Relaxed structures: P4/mmm Ba2Nb5O9(001) on F-43m AlSb(100)

2 cells of Ba2Nb5O9(001) on 2 of AlSb(100), with [1-10] along [001]; the film is strained by +4.6% and +4.6% in the plane and −2.7% along its normal. The learned potential PET-MAD placed the film on the substrate, for up to three pairs of terminations. DFT then relaxed up to 6 Å on each side of the interface, with the rest of the substrate held and the rest of the film rigid, and the same atoms of each slab alone.

The interface (16 Al, 4 Ba, 10 Nb, 18 O and 16 Sb atoms), relaxed in r2SCAN+rVV10:
64
Lattice="4.3594 4.3594 0 -4.3594 4.3594 0 0 0 48" pbc="T T F"
Sb -1.899 4.371 6.792
Sb 1.915 4.372 6.786
Al 0.007 0.039 7.524
Al -2.176 2.189 8.372
Al -2.163 6.553 8.372
Sb 0.01 2.143 9.964
Sb 0.01 6.577 9.97
Al 0 0 11.502
Al 0 4.359 11.502
Sb -2.18 4.359 13.043
Sb 2.18 4.359 13.043
Al -2.18 2.18 14.584
Al 2.18 2.18 14.584
Sb 0 2.18 16.126
Sb 0 6.539 16.126
Al 0 0 17.667
Al 0 4.359 17.667
Sb -2.18 4.359 19.208
Sb 2.18 4.359 19.208
Al -2.18 2.18 20.75
Al 2.18 2.18 20.75
Sb 0 2.18 22.291
Sb 0 6.539 22.291
Al 0 0 23.832
Al 0 4.359 23.832
Sb -2.171 4.358 25.371
Sb 2.171 4.359 25.371
Al 2.179 2.178 26.917
Al 2.18 6.538 26.917
Sb -0.001 1.91 28.447
Sb -0.001 6.799 28.447
Al -0.002 4.354 29.38
O -0.008 4.355 31.159
O 2.171 2.175 31.304
O 4.352 4.356 31.328
O 2.171 6.535 31.304
Nb -0.004 2.041 31.377
Nb -0.006 6.672 31.375
Nb 2.174 2.176 33.306
Nb -0.007 4.359 33.286
Nb 2.169 6.533 33.306
O -2.172 4.356 33.355
O 2.156 4.356 33.354
Nb -0.004 8.713 33.37
Nb -0.008 2.187 35.245
Nb -0.008 6.521 35.246
O 2.17 2.176 35.418
O -0.007 4.354 35.379
O 4.352 4.355 35.448
O 2.172 6.535 35.418
Ba -2.182 4.359 37.173
Ba 2.178 4.359 37.173
O -0.013 2.17 37.348
O -0.013 6.53 37.348
Nb 0.006 2.18 39.304
O 2.169 2.179 39.307
O -4.351 4.351 39.307
O 0.008 4.351 39.307
Nb 0.006 6.539 39.304
O 2.169 6.539 39.307
Ba -2.158 4.361 40.975
Ba 2.202 4.361 40.975
O -0.036 2.162 41.219
O -0.036 6.521 41.219

The strained slab of P4/mmm Ba2Nb5O9(001) alone (4 Ba, 10 Nb and 18 O atoms), relaxed in r2SCAN+rVV10:
32
Lattice="4.3594 4.3594 0 -4.3594 4.3594 0 0 0 23.04" pbc="T T F"
O 2.165 2.169 6.562
O -0.01 4.343 6.562
O 2.165 6.528 6.562
O -0.01 8.703 6.562
Nb -0.003 2.176 6.691
Nb -0.003 6.536 6.691
Nb 2.165 2.168 8.571
O -2.191 4.347 8.641
Nb -0.008 4.345 8.571
O 2.169 4.347 8.641
Nb 2.164 6.529 8.571
Nb -0.01 8.704 8.571
Nb -0.012 2.168 10.518
Nb -0.012 6.528 10.518
O 2.169 2.168 10.691
O -0.011 4.348 10.691
O 4.348 4.348 10.691
O 2.169 6.528 10.691
Ba -2.184 4.353 12.438
Ba 2.175 4.353 12.438
O -0.015 2.165 12.612
O -0.015 6.524 12.612
Nb 0.004 2.175 14.568
O 2.167 2.174 14.571
O 0.006 4.345 14.571
Nb 0.004 6.534 14.568
O 2.167 6.533 14.571
O 0.006 8.705 14.571
Ba -2.16 4.355 16.239
Ba 2.199 4.355 16.239
O -0.039 2.156 16.484
O -0.039 6.516 16.484

The interface (16 Al, 4 Ba, 10 Nb, 18 O and 16 Sb atoms), relaxed in r2SCAN+rVV10:
64
Lattice="4.3594 4.3594 0 -4.3594 4.3594 0 0 0 48" pbc="T T F"
Sb -1.899 4.371 6.801
Sb 1.915 4.372 6.796
Al 0.007 0.039 7.534
Al -2.176 2.189 8.382
Al -2.163 6.553 8.382
Sb 0.01 2.143 9.973
Sb 0.01 6.577 9.979
Al 0 0 11.512
Al 0 4.359 11.512
Sb -2.18 4.359 13.053
Sb 2.18 4.359 13.053
Al -2.18 2.18 14.594
Al 2.18 2.18 14.594
Sb 0 2.18 16.136
Sb 0 6.539 16.136
Al 0 0 17.677
Al 0 4.359 17.677
Sb -2.18 4.359 19.218
Sb 2.18 4.359 19.218
Al -2.18 2.18 20.759
Al 2.18 2.18 20.759
Sb 0 2.18 22.301
Sb 0 6.539 22.301
Al 0 0 23.842
Al 0 4.359 23.842
Sb -2.172 4.352 25.379
Sb 2.175 4.35 25.371
Al -2.176 6.535 26.915
Al 2.191 6.524 26.911
Sb 0.009 1.897 28.491
Sb 0.013 6.788 28.483
Al -0.114 4.345 29.393
O -0.208 4.322 31.174
Ba 2.179 2.32 31.355
Ba 2.155 6.511 31.364
O 3.824 4.327 31.477
O -2.383 4.423 33.125
Nb 0.006 0.153 33.231
O -0.09 2.165 33.217
O -0.109 6.448 33.197
O 1.84 4.423 33.281
Nb -0.091 4.461 33.268
O -0.287 4.343 35.132
O 4.113 4.317 35.135
Ba 2.028 2.245 35.377
Ba 2.002 6.556 35.381
O -0.215 2.184 37.085
O -2.397 4.364 37.085
O 1.963 4.364 37.085
O -0.215 6.544 37.085
Nb -0.213 4.367 37.259
Nb 4.147 4.367 37.259
O 1.964 2.186 39.125
O 1.964 6.546 39.125
Nb -0.209 2.18 39.202
Nb -2.402 4.366 39.202
Nb 1.958 4.366 39.202
Nb -0.209 6.539 39.202
Nb -0.202 4.376 41.073
Nb 4.157 4.376 41.073
O -0.218 2.18 41.218
O -2.408 4.364 41.217
O 1.951 4.364 41.217
O -0.218 6.539 41.218

The strained slab of P4/mmm Ba2Nb5O9(001) alone (4 Ba, 10 Nb and 18 O atoms), relaxed in r2SCAN+rVV10:
32
Lattice="4.3594 4.3594 0 -4.3594 4.3594 0 0 0 23.04" pbc="T T F"
O -0.214 4.147 6.608
O 3.936 4.356 6.608
Ba -2.151 2.267 6.77
Ba 2.066 2.408 6.77
O -2.402 4.463 8.412
O -0.1 6.524 8.412
Nb -0.043 0.122 8.487
O -0.096 2.132 8.518
Nb -0.081 4.52 8.487
O 1.924 4.466 8.52
O 4.142 4.302 10.398
O -0.268 4.351 10.398
Ba 2.005 2.228 10.654
Ba 2.019 6.574 10.654
O -0.207 2.183 12.35
O -2.388 4.363 12.349
O 1.971 4.363 12.349
O -0.207 6.543 12.35
Nb -0.204 4.366 12.523
Nb 4.155 4.366 12.523
O 1.973 2.185 14.389
O 1.972 6.545 14.389
Nb -0.201 2.179 14.466
Nb -2.393 4.365 14.467
Nb 1.966 4.365 14.467
Nb -0.201 6.538 14.466
Nb -0.194 4.375 16.338
Nb 4.165 4.375 16.338
O -0.209 2.179 16.483
O -2.4 4.363 16.481
O 1.959 4.363 16.481
O -0.209 6.538 16.483

The interface (16 Al, 4 Ba, 10 Nb, 18 O and 16 Sb atoms), relaxed in r2SCAN+rVV10:
64
Lattice="4.3594 4.3594 0 -4.3594 4.3594 0 0 0 51.2" pbc="T T F"
Sb 2.084 4.363 6.734
Al 2.192 2.814 8.748
Al 2.196 5.917 8.742
Sb 0.013 2.181 10.143
Sb 0.017 6.556 10.137
Al -4.339 4.366 11.7
Al -0.022 4.369 11.688
Sb -2.18 4.359 13.228
Sb 2.18 4.359 13.228
Al -2.18 2.18 14.769
Al 2.18 2.18 14.769
Sb 0 2.18 16.311
Sb 0 6.539 16.311
Al 0 0 17.852
Al 0 4.359 17.852
Sb -2.18 4.359 19.393
Sb 2.18 4.359 19.393
Al -2.18 2.18 20.934
Al 2.18 2.18 20.934
Sb 0 2.18 22.476
Sb 0 6.539 22.476
Al 0 0 24.017
Al 0 4.359 24.017
Sb -2.18 4.359 25.558
Sb 2.18 4.359 25.558
Al 2.17 2.204 27.096
Al 2.175 6.513 27.101
Sb -0.012 6.523 28.644
Sb -0.006 2.184 28.654
Al -3.558 4.346 29.869
Al -0.817 4.356 29.91
Sb -2.248 4.293 32.126
Ba -0.461 2.093 34.317
Ba -0.687 6.526 34.421
O 1.429 3.85 34.654
O -3.555 4.171 34.775
O -0.959 4.188 36.249
O 1.375 6.238 36.375
Nb -2.839 4.341 36.488
Nb 1.541 4.348 36.482
O 1.397 1.866 36.566
O 3.38 4.197 36.719
O 1.092 4.106 38.348
O -3.03 4.008 38.37
Ba -0.807 2.038 38.619
Ba -0.797 6.372 38.632
O 1.306 1.961 40.328
O -0.875 4.14 40.328
O 3.485 4.14 40.328
O 1.306 6.32 40.328
Nb -3.05 4.143 40.501
Nb 1.309 4.143 40.501
O -0.874 1.963 42.368
Nb 1.313 1.956 42.444
Nb -0.88 4.142 42.445
Nb 3.479 4.142 42.445
O -0.874 6.322 42.368
Nb 1.313 6.316 42.444
Nb -3.04 4.152 44.316
Nb 1.319 4.152 44.316
O 1.304 1.956 44.461
O -0.887 4.141 44.459
O 3.473 4.141 44.459
O 1.304 6.316 44.461
